Relaxed structures from a DFT study of F2 adsorbed on α-cristobalite SiO2(101) with 2.4 OSiMe3 and 2.4 OH per nm²

They can include metastable forms and reference structures, such as a clean host or a free molecule. Learned potentials proposed many of the starting structures, and made any amorphous part.

A slab (C12F2H48O64Si36), relaxed in r2SCAN+rVV10 with the first 40 atoms held:
162
Lattice="12.8567 0 0 -2.0524 12.6918 0 0 0 29" pbc="T T F"
H 7.08 2.814 5
H 3.353 5.987 5
H -0.375 9.16 5
H 8.755 12.333 5
H 1.73 0.184 5.474
H 10.859 3.357 5.474
H 7.132 6.53 5.474
H 3.405 9.703 5.474
O 5.86 1.102 6.332
O 2.133 4.275 6.332
O 11.262 7.448 6.332
O 7.535 10.621 6.332
Si 6.589 2.542 6.355
Si 2.862 5.715 6.355
Si -0.866 8.888 6.355
Si 8.264 12.061 6.355
Si 2.254 0.294 6.843
O 9.267 0.518 6.773
Si 11.383 3.467 6.843
O 5.539 3.691 6.773
Si 7.656 6.64 6.843
O 1.812 6.864 6.773
Si 3.929 9.813 6.843
O 10.941 10.037 6.773
O 0 2.816 6.898
O 9.129 5.989 6.898
O 5.402 9.162 6.898
O 1.675 12.335 6.898
Si 5.232 0.017 7.345
O 2.383 1.84 7.29
Si 1.505 3.19 7.345
O 11.512 5.013 7.29
Si 10.634 6.363 7.345
O 7.785 8.186 7.29
Si 6.907 9.536 7.345
O 4.058 11.358 7.29
O 7.806 2.577 7.414
O 4.078 5.75 7.414
O 0.351 8.923 7.414
O 9.48 12.096 7.414
Si 9.104 1.723 7.833
Si 5.376 4.891 7.848
Si 1.649 8.069 7.839
O 10.411 2.671 7.866
O 6.681 5.845 7.866
O 2.957 9.015 7.866
Si 10.778 11.235 7.854
O -0.774 12.191 7.865
O 5.281 0.635 8.835
O 1.524 3.807 8.847
O 10.676 7 8.828
O 6.934 10.148 8.849
O 8.876 1.124 9.307
O 5.181 4.296 9.336
O 1.431 7.484 9.324
O 10.589 10.636 9.342
O 9.571 5.088 10.217
O 2.085 11.43 10.235
Si 4.816 0.204 10.319
O 0.452 1.912 10.291
Si 10.222 6.566 10.314
O 5.838 8.246 10.265
Si 6.487 9.724 10.343
Si 1.102 3.39 10.351
O 11.077 0.571 10.665
O 3.614 6.925 10.704
Si 9.586 1.173 10.751
O 7.356 3.76 10.762
Si 5.848 4.332 10.808
Si 2.125 7.539 10.778
O -0.124 10.096 10.817
Si -1.63 10.678 10.831
O 3.716 1.256 10.853
O 9.115 7.597 10.872
O 5.384 10.752 10.928
O 0.005 4.417 10.953
O 6.078 0.247 11.322
Si 12.536 0.893 11.287
O 9.688 2.688 11.317
O 2.379 3.447 11.335
Si 8.861 4.074 11.264
O 11.494 6.614 11.304
Si 5.09 7.234 11.284
Si 1.381 10.435 11.307
O 5.913 5.848 11.383
O 2.218 9.05 11.354
O 7.738 9.764 11.361
O -1.554 12.199 11.383
O 8.696 0.275 11.739
Si 3.611 2.528 11.843
O 4.965 3.414 11.794
O 1.241 6.638 11.772
O 10.32 9.771 11.81
Si 5.293 12.085 11.847
Si -0.11 5.757 11.854
Si 8.981 8.867 11.872
O 12.442 1.501 12.789
O 8.92 4.678 12.768
O 5.051 7.833 12.793
O 1.448 11.06 12.801
H 12.06 2.377 12.902
H 8.441 5.492 12.949
H 4.666 8.704 12.928
H 0.978 11.88 12.983
O 3.359 1.989 13.335
O -0.327 5.392 13.407
O 8.736 8.326 13.36
O 5.13 11.708 13.401
H 7.601 2.168 13.629
H 0.028 8.504 13.584
H 11.164 8.202 13.89
H 5.931 1.718 13.975
H 9.868 0.506 14.246
H 3.825 4.918 14.26
H 6.766 6.088 14.283
C -0.691 8.108 14.306
H 6.407 9.886 14.251
C 6.948 1.698 14.37
H 0.882 3.566 14.412
F -1.079 10.745 14.444
F -1.231 12.166 14.367
H 2.203 6.775 14.619
Si 5.46 12.652 14.742
H 5.196 3.938 14.772
Si -0.226 6.356 14.764
Si 3.133 2.605 14.866
Si 8.054 8.119 14.857
H 0.784 1.922 15.042
C 4.149 4.164 14.982
H 8.306 5.609 15.037
C 7.505 6.349 15.047
C 9.347 0.016 15.072
C 1.315 2.873 15.134
C 6.567 9.21 15.09
H 5.662 8.613 15.211
H -0.625 8.719 15.212
H 7.745 11.725 15.212
H 6.98 2.322 15.267
C 1.518 6.439 15.401
H 10.468 5.537 15.639
H 1.876 5.485 15.782
H 3.272 0.357 15.872
H 3.465 11.743 15.862
H 9.541 0.602 15.975
H 4.094 4.616 15.975
C 11.496 5.567 16.005
H 6.994 6.256 16.01
H 9.682 9.594 15.987
H 6.695 9.816 15.987
H 4.79 1.231 16.108
C 3.707 1.336 16.092
H 1.133 3.263 16.139
C 9.313 8.578 16.149
C 4.507 11.893 16.148
H 11.813 4.535 16.178
H 1.568 7.167 16.216
H 10.17 7.909 16.172
H 4.914 10.921 16.426
H 11.504 6.087 16.966
H 4.526 12.531 17.034
H 3.383 1.618 17.098
H 8.838 8.549 17.134

A slab (C12F2H48O64Si36), relaxed in r2SCAN+rVV10 with the first 40 atoms held:
162
Lattice="12.8567 0 0 -2.0524 12.6918 0 0 0 29" pbc="T T F"
H 7.08 2.814 5
H 3.353 5.987 5
H -0.375 9.16 5
H 8.755 12.333 5
H 1.73 0.184 5.474
H 10.859 3.357 5.474
H 7.132 6.53 5.474
H 3.405 9.703 5.474
O 5.86 1.102 6.332
O 2.133 4.275 6.332
O 11.262 7.448 6.332
O 7.535 10.621 6.332
Si 6.589 2.542 6.355
Si 2.862 5.715 6.355
Si -0.866 8.888 6.355
Si 8.264 12.061 6.355
Si 2.254 0.294 6.843
O 9.267 0.518 6.773
Si 11.383 3.467 6.843
O 5.539 3.691 6.773
Si 7.656 6.64 6.843
O 1.812 6.864 6.773
Si 3.929 9.813 6.843
O 10.941 10.037 6.773
O 0 2.816 6.898
O 9.129 5.989 6.898
O 5.402 9.162 6.898
O 1.675 12.335 6.898
Si 5.232 0.017 7.345
O 2.383 1.84 7.29
Si 1.505 3.19 7.345
O 11.512 5.013 7.29
Si 10.634 6.363 7.345
O 7.785 8.186 7.29
Si 6.907 9.536 7.345
O 4.058 11.358 7.29
O 7.806 2.577 7.414
O 4.078 5.75 7.414
O 0.351 8.923 7.414
O 9.48 12.096 7.414
Si 9.104 1.722 7.837
Si 5.375 4.891 7.846
Si 1.649 8.069 7.838
O 10.411 2.672 7.866
O 6.681 5.843 7.866
O 2.957 9.015 7.865
Si 10.778 11.234 7.852
O -0.774 12.19 7.865
O 5.287 0.632 8.838
O 10.682 6.997 8.829
O 6.939 10.15 8.846
O 1.509 3.801 8.853
O 8.892 1.128 9.316
O 5.168 4.292 9.329
O 1.429 7.484 9.32
O 10.585 10.628 9.337
O 9.632 5.051 10.216
O 2.131 11.391 10.22
Si 4.849 0.17 10.321
O 0.5 1.879 10.306
Si 10.265 6.537 10.318
O 5.899 8.208 10.254
Si 6.522 9.697 10.34
Si 1.13 3.365 10.366
O 3.645 6.932 10.644
O 11.102 0.588 10.674
O 7.379 3.763 10.685
Si 9.601 1.162 10.763
Si 5.867 4.313 10.786
Si 2.149 7.518 10.761
O -0.1 10.079 10.766
Si -1.609 10.652 10.814
O 3.741 1.193 10.892
O 9.15 7.545 10.904
O 5.408 10.699 10.948
O 0.036 4.358 11.031
Si 8.865 4.066 11.249
O 6.118 0.207 11.315
Si 12.569 0.869 11.298
O 2.439 3.422 11.311
O 11.551 6.585 11.286
Si 5.111 7.215 11.261
O 7.79 9.745 11.333
Si 1.397 10.411 11.286
O 9.666 2.667 11.362
O 5.914 5.819 11.385
O 2.219 9.019 11.369
O -1.535 12.165 11.383
O 8.733 0.224 11.735
O 1.302 6.578 11.749
Si 3.655 2.499 11.841
O 5.023 3.359 11.772
O 10.362 9.733 11.8
Si -0.069 5.734 11.883
Si 9.015 8.84 11.872
Si 5.327 12.041 11.853
O 8.848 4.704 12.739
O 12.507 1.437 12.813
O 5.038 7.822 12.764
O 1.429 11.057 12.774
H 8.442 5.568 12.856
H 4.664 8.701 12.885
H 1.064 11.94 12.896
H 12.071 2.275 12.992
O 3.406 1.998 13.349
H 0.06 8.546 13.303
O 8.742 8.324 13.361
O 5.16 11.666 13.407
O -0.282 5.464 13.456
H 7.79 2.102 13.674
H 11.256 8.279 13.825
H 6.088 1.74 13.967
C -0.561 8.232 14.146
H 3.965 4.952 14.172
H 9.964 0.188 14.277
H 2.383 6.861 14.337
C 7.091 1.662 14.391
H 0.988 3.667 14.38
H 6.386 9.798 14.431
H 5.309 3.939 14.698
H 7.107 5.958 14.673
Si -0.048 6.54 14.719
F 10.105 3.153 14.836
Si 5.505 12.586 14.762
Si 3.218 2.674 14.857
C 4.272 4.21 14.912
Si 8.198 8.158 14.917
H -0.418 8.973 14.936
H 0.875 2.026 15.042
F 11.493 2.934 15.054
C 1.399 2.983 15.123
H 8.813 5.717 15.078
H 5.741 8.303 15.101
C 7.33 12.532 15.135
C 1.749 6.622 15.194
C 6.565 9.014 15.167
H 7.13 2.277 15.295
C 7.942 6.346 15.264
H 7.681 11.535 15.402
H 2.107 5.693 15.635
H 9.708 9.927 15.761
H 3.442 11.767 15.829
H 4.245 4.69 15.893
H 10.761 5.803 15.925
H 1.885 7.415 15.935
H 3.307 0.467 15.966
H 9.609 0.508 15.971
H 4.862 1.295 16.098
C 3.783 1.438 16.122
H 1.219 3.398 16.118
H 10.388 8.336 16.092
C 9.462 8.906 16.062
C 4.488 11.845 16.13
C 11.817 5.921 16.166
H 6.544 9.471 16.159
H 7.663 6.224 16.316
H 4.838 10.84 16.367
H -0.667 4.952 16.499
H -0.96 6.616 17.006
H 4.535 12.442 17.044
H 3.512 1.78 17.125
H 9.059 8.945 17.078

A slab (C12F2H48O64Si36), relaxed in r2SCAN+rVV10 with the first 40 atoms held:
162
Lattice="12.8567 0 0 -2.0524 12.6918 0 0 0 29" pbc="T T F"
H 7.08 2.814 5
H 3.353 5.987 5
H -0.375 9.16 5
H 8.755 12.333 5
H 1.73 0.184 5.474
H 10.859 3.357 5.474
H 7.132 6.53 5.474
H 3.405 9.703 5.474
O 5.86 1.102 6.332
O 2.133 4.275 6.332
O 11.262 7.448 6.332
O 7.535 10.621 6.332
Si 6.589 2.542 6.355
Si 2.862 5.715 6.355
Si -0.866 8.888 6.355
Si 8.264 12.061 6.355
Si 2.254 0.294 6.843
O 9.267 0.518 6.773
Si 11.383 3.467 6.843
O 5.539 3.691 6.773
Si 7.656 6.64 6.843
O 1.812 6.864 6.773
Si 3.929 9.813 6.843
O 10.941 10.037 6.773
O 0 2.816 6.898
O 9.129 5.989 6.898
O 5.402 9.162 6.898
O 1.675 12.335 6.898
Si 5.232 0.017 7.345
O 2.383 1.84 7.29
Si 1.505 3.19 7.345
O 11.512 5.013 7.29
Si 10.634 6.363 7.345
O 7.785 8.186 7.29
Si 6.907 9.536 7.345
O 4.058 11.358 7.29
O 7.806 2.577 7.414
O 4.078 5.75 7.414
O 0.351 8.923 7.414
O 9.48 12.096 7.414
Si 9.104 1.722 7.834
Si 5.377 4.891 7.848
Si 1.648 8.069 7.839
O 10.411 2.671 7.866
O 6.681 5.845 7.866
O 2.957 9.015 7.866
Si 10.778 11.235 7.854
O -0.774 12.19 7.865
O 5.278 0.635 8.835
O 1.522 3.801 8.85
O 10.678 6.999 8.829
O 6.936 10.15 8.847
O 8.877 1.123 9.309
O 5.184 4.294 9.335
O 1.427 7.487 9.324
O 10.586 10.639 9.344
O 9.588 5.078 10.217
O 2.102 11.42 10.241
Si 4.827 0.197 10.32
O 0.469 1.897 10.299
Si 10.235 6.558 10.315
O 5.856 8.239 10.262
Si 6.498 9.72 10.342
Si 1.111 3.378 10.355
O 11.085 0.57 10.657
O 3.621 6.933 10.679
Si 9.592 1.167 10.751
O 7.365 3.766 10.757
Si 5.855 4.329 10.806
Si 2.129 7.534 10.774
O -0.119 10.094 10.799
Si -1.627 10.672 10.83
O 3.723 1.236 10.872
O 9.127 7.584 10.882
O 5.392 10.742 10.933
O 0.012 4.396 10.968
O 6.095 0.244 11.315
Si 12.54 0.885 11.292
O 9.691 2.68 11.32
O 2.395 3.438 11.332
Si 8.87 4.071 11.265
O 11.512 6.604 11.298
Si 5.093 7.233 11.276
Si 1.381 10.429 11.306
O 5.909 5.843 11.384
O 2.208 9.039 11.368
O 7.755 9.761 11.351
O -1.555 12.187 11.399
O 8.71 0.262 11.741
Si 3.624 2.52 11.848
O 4.98 3.4 11.788
O 1.261 6.614 11.766
O 10.332 9.758 11.811
Si 5.304 12.077 11.848
Si -0.096 5.745 11.857
Si 8.989 8.858 11.875
O 12.439 1.486 12.795
O 8.931 4.674 12.768
O 5.037 7.834 12.781
O 1.423 11.06 12.8
H 12.048 2.356 12.912
H 4.667 8.713 12.913
H 1.079 11.949 12.933
H 8.45 5.485 12.956
O 3.374 1.991 13.345
O -0.31 5.396 13.414
O 8.731 8.326 13.362
O 5.127 11.701 13.399
H -0.02 8.484 13.485
H 7.615 2.143 13.642
H 11.139 8.185 13.858
H 5.931 1.724 13.96
H 3.82 4.965 14.202
H 9.856 0.389 14.291
H 6.786 6.069 14.279
C -0.706 8.116 14.253
H 6.438 9.92 14.275
C 6.94 1.687 14.373
H 0.903 3.602 14.403
H 2.197 6.861 14.623
H 5.207 3.996 14.693
Si -0.23 6.391 14.75
Si 5.422 12.634 14.757
Si 3.157 2.655 14.861
C 4.164 4.22 14.925
Si 8.045 8.115 14.858
H 0.813 1.962 15.044
C 1.339 2.916 15.129
H 8.323 5.608 15.053
C 7.515 6.34 15.05
H 5.639 8.588 15.109
H -0.628 8.799 15.102
C 6.546 9.191 15.077
C 7.246 12.679 15.14
H 6.967 2.313 15.268
C 1.522 6.507 15.405
H 7.667 11.705 15.388
H 10.493 5.549 15.66
H 1.891 5.562 15.798
H 3.382 11.752 15.814
H 4.133 4.686 15.913
H 3.302 0.445 15.959
H 9.475 0.652 15.991
C 11.523 5.596 16.017
H 6.99 6.249 16.006
H 9.638 9.62 15.997
H 6.621 9.735 16.02
H 4.827 1.319 16.131
C 3.745 1.43 16.127
H 1.156 3.314 16.131
C 9.3 8.592 16.148
C 4.423 11.859 16.12
H 11.854 4.571 16.198
H 1.5 7.247 16.211
H 10.177 7.948 16.155
H 4.797 10.864 16.362
F 3.71 7.153 16.688
H 11.534 6.129 16.97
H 4.447 12.459 17.033
H 3.44 1.76 17.123
H 8.835 8.538 17.137
F 4.923 7.398 17.418

A slab (C12F2H48O64Si36), relaxed in r2SCAN+rVV10 with the first 40 atoms held:
162
Lattice="12.8567 0 0 -2.0524 12.6918 0 0 0 29" pbc="T T F"
H 7.08 2.814 5
H 3.353 5.987 5
H -0.375 9.16 5
H 8.755 12.333 5
H 1.73 0.184 5.474
H 10.859 3.357 5.474
H 7.132 6.53 5.474
H 3.405 9.703 5.474
O 5.86 1.102 6.332
O 2.133 4.275 6.332
O 11.262 7.448 6.332
O 7.535 10.621 6.332
Si 6.589 2.542 6.355
Si 2.862 5.715 6.355
Si -0.866 8.888 6.355
Si 8.264 12.061 6.355
Si 2.254 0.294 6.843
O 9.267 0.518 6.773
Si 11.383 3.467 6.843
O 5.539 3.691 6.773
Si 7.656 6.64 6.843
O 1.812 6.864 6.773
Si 3.929 9.813 6.843
O 10.941 10.037 6.773
O 0 2.816 6.898
O 9.129 5.989 6.898
O 5.402 9.162 6.898
O 1.675 12.335 6.898
Si 5.232 0.017 7.345
O 2.383 1.84 7.29
Si 1.505 3.19 7.345
O 11.512 5.013 7.29
Si 10.634 6.363 7.345
O 7.785 8.186 7.29
Si 6.907 9.536 7.345
O 4.058 11.358 7.29
O 7.806 2.577 7.414
O 4.078 5.75 7.414
O 0.351 8.923 7.414
O 9.48 12.096 7.414
Si 9.104 1.722 7.835
Si 5.377 4.892 7.846
Si 1.648 8.067 7.837
O 10.41 2.671 7.866
O 6.681 5.846 7.866
O 2.955 9.015 7.866
Si 10.779 11.235 7.855
O -0.775 12.192 7.865
O 5.268 0.625 8.839
O 1.526 3.809 8.843
O 10.677 7.002 8.831
O 6.933 10.162 8.842
O 8.88 1.127 9.312
O 5.188 4.298 9.334
O 1.422 7.458 9.31
O 10.601 10.642 9.349
O 9.591 5.089 10.22
O 5.828 8.267 10.249
Si 4.825 0.219 10.339
O 0.493 1.902 10.304
Si 1.116 3.392 10.349
Si 10.241 6.567 10.322
Si 6.486 9.741 10.336
O 2.094 11.446 10.304
O 11.095 0.591 10.653
O 3.624 6.897 10.664
Si 9.598 1.178 10.753
O 7.372 3.771 10.752
Si 5.87 4.354 10.798
Si 2.135 7.514 10.754
O -0.115 10.106 10.845
Si -1.622 10.683 10.839
O 3.741 1.29 10.866
O 0.003 4.403 10.946
O 9.135 7.591 10.901
O 5.393 10.771 10.933
O 6.111 0.285 11.311
Si 12.548 0.903 11.294
O 9.698 2.692 11.321
O 2.399 3.48 11.322
Si 8.875 4.079 11.265
O 11.514 6.607 11.311
Si 5.087 7.24 11.257
O 2.242 9.028 11.304
O 7.749 9.77 11.338
Si 1.399 10.412 11.344
O 5.944 5.874 11.359
O -1.567 12.196 11.417
O 8.725 0.273 11.752
Si 3.632 2.572 11.838
O 4.985 3.456 11.799
O 1.262 6.616 11.763
O 10.325 9.775 11.821
Si -0.092 5.739 11.857
Si 8.981 8.875 11.877
Si 5.306 12.104 11.852
O 12.434 1.524 12.792
O 8.929 4.683 12.769
O 5.017 7.838 12.765
H 12.035 2.395 12.885
H 8.443 5.493 12.949
H 4.606 8.699 12.892
O 1.49 10.934 12.864
H 0.874 11.58 13.237
O 3.378 2.079 13.344
O -0.291 5.352 13.407
O 8.707 8.376 13.375
O 5.116 11.727 13.4
H -0.014 8.455 13.536
H 7.663 2.201 13.671
H 5.956 1.787 13.872
H 11.142 8.129 13.89
H -1.574 10.786 14.102
C 6.938 1.738 14.345
H 3.895 4.984 14.32
H 6.791 6.082 14.27
C -0.703 8.059 14.287
H 6.351 9.921 14.301
F -0.337 12.386 14.295
H 9.805 0.338 14.364
H 10.506 12.357 14.483
H 2.216 6.761 14.618
H 0.955 3.496 14.666
C -1.503 11.704 14.684
H 5.293 4.003 14.751
Si -0.21 6.328 14.761
Si 5.349 12.676 14.76
Si 3.252 2.665 14.867
Si 8.011 8.147 14.863
C 4.254 4.214 15.007
H 8.339 5.647 15.038
C 7.515 6.361 15.043
H 5.596 8.555 15.113
C 6.485 9.186 15.094
H 0.995 1.834 15.248
H -0.633 8.715 15.159
C 7.163 12.674 15.214
H 6.904 2.341 15.256
C 1.475 2.809 15.337
C 1.533 6.428 15.404
H 7.543 11.695 15.507
H 10.495 5.479 15.628
H -1.415 11.482 15.747
F 3.92 1.565 15.816
H 1.903 5.484 15.802
H 3.209 12.03 15.754
H 9.389 0.672 16.045
H 4.226 4.631 16.016
C 11.517 5.535 16.006
H 6.997 6.247 16
H 6.535 9.724 16.043
H 9.583 9.66 16.026
H 10.146 7.991 16.15
C 4.25 11.973 16.077
H 11.848 4.514 16.211
H 1.575 7.168 16.208
C 9.26 8.624 16.159
H 4.487 10.928 16.283
H 1.357 3.167 16.361
H 11.503 6.078 16.954
H 4.336 12.537 17.009
H 8.802 8.547 17.149

A slab (C12F2H48O64Si36), relaxed in r2SCAN+rVV10 with the first 40 atoms held:
162
Lattice="12.8567 0 0 -2.0524 12.6918 0 0 0 29" pbc="T T F"
H 7.08 2.814 5
H 3.353 5.987 5
H -0.375 9.16 5
H 8.755 12.333 5
H 1.73 0.184 5.474
H 10.859 3.357 5.474
H 7.132 6.53 5.474
H 3.405 9.703 5.474
O 5.86 1.102 6.332
O 2.133 4.275 6.332
O 11.262 7.448 6.332
O 7.535 10.621 6.332
Si 6.589 2.542 6.355
Si 2.862 5.715 6.355
Si -0.866 8.888 6.355
Si 8.264 12.061 6.355
Si 2.254 0.294 6.843
O 9.267 0.518 6.773
Si 11.383 3.467 6.843
O 5.539 3.691 6.773
Si 7.656 6.64 6.843
O 1.812 6.864 6.773
Si 3.929 9.813 6.843
O 10.941 10.037 6.773
O 0 2.816 6.898
O 9.129 5.989 6.898
O 5.402 9.162 6.898
O 1.675 12.335 6.898
Si 5.232 0.017 7.345
O 2.383 1.84 7.29
Si 1.505 3.19 7.345
O 11.512 5.013 7.29
Si 10.634 6.363 7.345
O 7.785 8.186 7.29
Si 6.907 9.536 7.345
O 4.058 11.358 7.29
O 7.806 2.577 7.414
O 4.078 5.75 7.414
O 0.351 8.923 7.414
O 9.48 12.096 7.414
Si 9.104 1.724 7.83
Si 5.376 4.89 7.846
Si 1.65 8.067 7.842
O 10.411 2.672 7.867
O 6.68 5.844 7.866
O 2.956 9.018 7.865
Si 10.777 11.235 7.855
O -0.774 12.188 7.865
O 5.301 0.638 8.831
O 1.541 3.806 8.845
O 10.671 7.002 8.832
O 6.915 10.147 8.85
O 8.881 1.127 9.305
O 5.173 4.279 9.327
O 1.446 7.477 9.326
O 10.568 10.657 9.35
O 9.485 5.141 10.205
O 2.034 11.479 10.233
Si 4.785 0.243 10.303
O 0.419 1.935 10.28
Si 1.08 3.41 10.341
Si 10.184 6.598 10.317
O 5.783 8.297 10.307
Si 6.453 9.764 10.353
O 11.056 0.582 10.708
Si 9.578 1.217 10.751
O 3.697 1.334 10.774
O 7.327 3.733 10.788
Si 5.833 4.348 10.8
O 3.584 6.943 10.801
Si 2.095 7.561 10.802
O -0.158 10.114 10.815
Si -1.657 10.709 10.841
O -0.022 4.455 10.891
O 9.1 7.66 10.867
O 5.372 10.836 10.909
Si 12.524 0.925 11.299
O 9.703 2.741 11.28
Si 8.831 4.101 11.258
O 5.94 5.877 11.312
O 11.432 6.603 11.338
Si 5.081 7.25 11.327
O 2.177 9.086 11.338
Si 1.344 10.467 11.299
O 6.013 0.284 11.351
O 2.326 3.464 11.37
O 7.708 9.818 11.365
O -1.567 12.23 11.396
O 8.646 0.372 11.749
Si 3.588 2.558 11.824
O 4.92 3.478 11.808
Si -0.147 5.755 11.849
O 1.177 6.677 11.782
O 10.288 9.823 11.835
Si 5.261 12.152 11.836
Si 8.948 8.916 11.881
O 12.453 1.55 12.795
O 8.903 4.692 12.766
O 5.133 7.788 12.845
O 1.389 11.114 12.789
H 12.167 2.463 12.898
H 1.096 12.026 12.897
H 8.397 5.484 12.972
H 4.412 8.298 13.241
O 3.377 1.923 13.282
O -0.326 5.297 13.382
O 8.683 8.389 13.369
O 5.141 11.825 13.415
H 0.122 8.38 13.691
H 8.114 2.358 13.843
H 11.241 8.113 13.88
H 6.417 1.908 14.008
H 10.254 0.549 14.186
H 6.713 6.124 14.227
F 2.997 8.805 14.245
H 6.176 9.755 14.199
H 7.968 11.501 14.3
C -0.646 7.982 14.361
C 7.405 1.805 14.463
Si 7.889 0.026 14.621
H 3.899 4.664 14.581
H 0.998 3.316 14.654
H 2.197 6.457 14.749
C 7.668 12.458 14.729
Si -0.257 6.209 14.782
H 3.262 10.742 14.783
Si 3.239 2.298 14.896
Si 7.978 8.161 14.855
H 5.294 3.679 15.014
H 8.244 5.657 15.015
C 7.432 6.385 15.009
H 0.88 1.614 15.088
C 6.491 9.252 15.112
C 4.234 3.84 15.217
C 2.842 9.832 15.199
C 1.436 2.534 15.279
H -0.638 8.6 15.263
H 7.38 2.289 15.443
H 5.65 8.639 15.443
H 1.775 9.943 15.381
H 10.379 5.406 15.512
C 1.459 6.166 15.5
H 4.939 0.629 15.631
H 1.265 12.624 15.571
C 3.886 0.829 15.834
H 8.004 12.483 15.769
H 1.732 5.191 15.898
C 11.384 5.408 15.938
H 6.673 10.007 15.878
H 6.902 6.275 15.96
H 9.634 9.581 16.017
F 5.153 12.146 15.955
H 11.672 4.367 16.107
H 3.374 9.533 16.101
H 10.091 7.88 16.152
C 9.247 8.568 16.156
H 1.289 2.813 16.326
H 4.136 4.169 16.255
H 1.529 6.892 16.316
H 3.781 0.978 16.912
H 11.345 5.905 16.91
H 8.78 8.525 17.143
